Relaxed structures: I4/mmm Y2BiO2(103) on I4/mcm CuAl2(101)

4 cells of Y2BiO2(103) on 6 of CuAl2(101), with [010] along [10-1]; the film is strained by +1.5% and −0.5% in the plane and −0.3% along its normal. The learned potential PET-MAD placed the film on the substrate, for up to three pairs of terminations. DFT then relaxed up to 6 Å on each side of the interface, with the rest of the substrate held and the rest of the film rigid, and the same atoms of each slab alone.

The interface (84 Al, 16 Bi, 42 Cu, 32 O and 32 Y atoms), relaxed in r2SCAN+rVV10:
206
Lattice="6.0455 4.721 0 -11.0601 14.163 0 0 0 38.4" pbc="T T F"
Al -2.728 3.752 7.441
Al 2.138 3.752 7.441
Al -6.415 8.473 7.441
Al -1.549 8.473 7.441
Al -10.101 13.194 7.441
Al -5.235 13.194 7.441
Cu -1.913 6.087 7.637
Cu 2.953 6.087 7.637
Cu -5.6 10.808 7.637
Cu -0.734 10.808 7.637
Cu -9.287 15.529 7.637
Cu -4.421 15.529 7.637
Al -0.638 1.976 8.013
Al -4.325 6.697 8.013
Al 0.542 6.697 8.013
Al -8.011 11.418 8.013
Al -3.145 11.418 8.013
Al -6.832 16.139 8.013
Al -0.714 4.458 9.202
Al 4.153 4.458 9.202
Al -4.4 9.18 9.202
Al 0.466 9.179 9.202
Al -8.087 13.9 9.202
Al -3.221 13.9 9.202
Cu -3.172 5.085 9.558
Cu 1.694 5.085 9.558
Cu -6.858 9.806 9.558
Cu -1.992 9.806 9.558
Cu -10.545 14.527 9.558
Cu -5.679 14.527 9.558
Al 1.701 2.562 9.916
Al -1.986 7.283 9.916
Al 2.881 7.283 9.916
Al -5.672 12.004 9.916
Al -0.806 12.004 9.916
Al -4.493 16.725 9.916
Al -0.789 1.953 11.068
Al -4.475 6.674 11.068
Al 0.391 6.674 11.068
Al -8.162 11.395 11.068
Al -3.296 11.395 11.068
Al -6.983 16.116 11.068
Cu 0.468 4.157 11.431
Cu -3.219 8.878 11.431
Cu 1.647 8.878 11.431
Cu -6.905 13.599 11.431
Cu -2.039 13.599 11.431
Cu -5.726 18.32 11.431
Al -1.961 4.833 11.756
Al 2.905 4.833 11.756
Al -5.648 9.554 11.756
Al -0.782 9.554 11.756
Al -9.335 14.275 11.756
Al -4.469 14.275 11.756
Al 1.695 2.533 12.941
Al -1.992 7.254 12.941
Al 2.874 7.254 12.941
Al -5.679 11.975 12.941
Al -0.812 11.975 12.941
Al -4.499 16.696 12.941
Cu -0.738 3.224 13.281
Cu 4.128 3.224 13.281
Cu -4.425 7.944 13.281
Cu 0.441 7.944 13.281
Cu -8.112 12.665 13.281
Cu -3.246 12.665 13.281
Al 0.521 5.417 13.621
Al 5.388 5.417 13.621
Al -3.165 10.138 13.621
Al 1.701 10.138 13.621
Al -6.852 14.859 13.621
Al -1.986 14.859 13.621
Al -9.37 14.299 14.746
Al -2.01 4.798 14.81
Al 2.857 4.807 14.79
Al -5.675 9.56 14.778
Al -0.797 9.584 14.776
Al -4.504 14.273 14.775
Cu -0.779 7.024 15.076
Cu -4.37 11.775 15.134
Cu -3.245 16.473 15.101
Cu 4.113 7.007 15.162
Cu 0.456 11.745 15.182
Cu -8.133 16.443 15.187
Al 0.498 2.908 15.482
Al -3.182 7.68 15.468
Al 1.693 7.699 15.47
Al -1.948 12.391 15.495
Al -6.821 12.471 15.462
Al -5.683 17.167 15.462
Al 0.463 5.39 16.49
Al -3.09 10.088 16.625
Al -1.942 14.861 16.569
Al 5.391 5.42 16.687
Al 1.704 10.107 16.706
Al -6.848 14.874 16.686
Cu -5.523 10.866 16.929
Cu -4.436 15.504 16.944
Cu 2.934 6.001 17.015
Cu -1.966 6.054 16.982
Cu -0.689 10.862 17.119
Cu -9.356 15.489 17.132
Al -0.741 8.311 17.172
Al -9.201 13.073 17.162
Al -1.73 3.526 17.448
Al 2.764 3.477 17.393
Al -5.562 8.406 17.42
Al -4.042 13.061 17.437
Al 1.685 7.645 18.267
Al -6.744 12.555 18.312
Al -5.805 16.993 18.396
Al -3.223 7.663 18.466
Cu 1.392 5.097 18.749
Cu -6.871 10.155 18.779
Al 0.344 2.765 18.892
Cu -1.96 9.821 18.91
Al -1.725 12.488 18.895
Cu -3.08 5.058 18.99
Al 3.989 5.082 19.044
Al -0.708 6.271 19.047
Al -4.252 10.722 19.001
Cu -10.573 14.313 18.973
Cu -5.423 14.564 19.001
Al -3.104 15.933 18.967
Al 0.441 9.872 19.159
Al -7.949 14.961 19.212
O 0.122 2.645 20.735
O 3.253 5.119 20.7
O -1.361 12.854 20.699
O -4.335 10.762 20.782
Bi -1.558 8.162 21.142
Bi -9.154 13.283 21.169
Bi -6.124 15.974 21.309
Bi -4.338 5.782 21.444
Y 1.728 6.822 21.442
Y -1.269 4.362 21.476
Y -5.398 8.91 21.479
Y -5.712 12.485 21.481
Y 2.075 3.362 21.576
Y -2.587 14.697 21.556
Y 5.17 5.599 21.802
Y -2.357 11.219 21.795
O 0.748 4.975 22.182
O 3.749 7.286 22.193
O -6.625 10.569 22.216
O -3.666 12.945 22.248
O -1.672 4.821 23.606
O 1.314 7.203 23.582
O -5.972 12.925 23.62
O -2.912 15.27 23.654
Y -0.033 8.838 24.338
Bi -0.485 12.257 24.323
Y -7.218 14.657 24.341
Y -4.176 17.004 24.346
Bi 0.662 1.842 24.405
Bi 3.658 4.122 24.365
Y 0.343 5.355 24.385
Y -3.055 6.459 24.355
Y 3.349 7.704 24.383
Bi -3.607 9.894 24.413
Y -6.928 11.076 24.413
Y -3.942 13.438 24.43
O -1.037 6.997 25.047
O 1.992 9.341 25.068
O -8.204 12.813 25.058
O -5.189 15.174 25.056
O -3.427 6.813 26.505
O -0.405 9.174 26.505
O -7.446 15.075 26.505
O -4.423 17.436 26.505
Y 2.315 2.576 27.18
Y 5.338 4.937 27.18
Y -1.395 7.326 27.246
Y -4.727 8.478 27.18
Y 1.628 9.686 27.246
Y -1.704 10.838 27.18
Y -8.437 13.227 27.246
Y -5.414 15.588 27.246
Bi -1.043 3.768 27.271
Bi 1.979 6.128 27.271
Bi -5.062 12.03 27.271
Bi -2.039 14.39 27.271
O -2.708 9.007 27.932
O 0.315 11.368 27.932
O -9.749 14.909 27.932
O -6.726 17.269 27.932
O 2.071 2.888 29.412
O 5.094 5.249 29.412
O -4.97 8.79 29.412
O -1.948 11.15 29.412
Y 1.07 1.054 30.069
Y 4.093 3.414 30.069
Y -2.949 9.316 30.069
Y 0.074 11.676 30.069
Y 0.81 4.502 30.209
Bi -2.564 5.704 30.155
Y 3.833 6.863 30.209
Bi 0.459 8.064 30.155
Y -6.232 10.404 30.209
Y -3.209 12.764 30.209
Bi -6.582 13.965 30.155
Bi -3.56 16.326 30.155
O -0.197 2.677 30.918
O 2.826 5.038 30.918
O -4.215 10.939 30.918
O -1.193 13.299 30.918

The strained slab of I4/mmm Y2BiO2(103) alone (16 Bi, 32 O and 32 Y atoms), relaxed in r2SCAN+rVV10:
80
Lattice="6.0455 4.721 0 -11.0601 14.163 0 0 0 24" pbc="T T F"
O -0.305 2.793 6.929
O 2.718 5.154 6.929
O -4.323 11.055 6.929
O -1.301 13.416 6.929
Bi -1.941 8.004 7.536
Bi 1.082 10.364 7.536
Bi -8.982 13.905 7.536
Bi -5.96 16.265 7.536
Y 1.693 3.351 7.641
Y 4.716 5.711 7.641
Y -5.348 9.252 7.641
Y -2.326 11.613 7.641
Y -1.591 4.44 7.715
Y 1.432 6.801 7.715
Y -5.609 12.702 7.715
Y -2.586 15.062 7.715
O 0.421 4.98 8.383
O 3.444 7.341 8.383
O -6.621 10.881 8.383
O -3.598 13.242 8.383
O -1.888 4.821 9.834
O 1.135 7.182 9.834
O -5.906 13.083 9.834
O -2.884 15.443 9.834
Y -3.201 6.503 10.53
Y -0.178 8.863 10.53
Y -7.22 14.764 10.53
Y -4.197 17.125 10.53
Y 0.129 5.355 10.599
Y 3.152 7.715 10.599
Y -6.913 11.256 10.599
Y -3.89 13.617 10.599
Bi 0.395 1.899 10.652
Bi 3.418 4.26 10.652
Bi -3.623 10.161 10.652
Bi -0.601 12.521 10.652
O -1.167 7.014 11.279
O 1.856 9.374 11.279
O -8.208 12.915 11.279
O -5.185 15.275 11.279
O -3.47 6.847 12.71
O -0.447 9.208 12.71
O -7.489 15.109 12.71
O -4.466 17.469 12.71
Y 2.272 2.61 13.385
Y 5.295 4.971 13.385
Y -4.769 8.511 13.385
Y -1.746 10.872 13.385
Bi -1.086 3.801 13.476
Bi 1.937 6.162 13.476
Y -1.438 7.36 13.451
Y 1.585 9.72 13.451
Bi -5.105 12.063 13.476
Y -8.479 13.261 13.451
Bi -2.082 14.424 13.476
Y -5.456 15.621 13.451
O -2.75 9.041 14.137
O 0.273 11.402 14.137
O -9.791 14.942 14.137
O -6.769 17.303 14.137
O 2.029 2.922 15.617
O 5.051 5.283 15.617
O -5.013 8.823 15.617
O -1.99 11.184 15.617
Y 1.027 1.087 16.274
Y 4.05 3.448 16.274
Y -2.991 9.349 16.274
Y 0.031 11.71 16.274
Y 0.767 4.536 16.413
Bi -2.606 5.737 16.36
Y 3.79 6.897 16.413
Bi 0.416 8.098 16.36
Y -6.274 10.437 16.413
Y -3.251 12.798 16.413
Bi -6.625 13.999 16.36
Bi -3.602 16.36 16.36
O -0.239 2.711 17.123
O 2.784 5.071 17.123
O -4.258 10.973 17.123
O -1.235 13.333 17.123
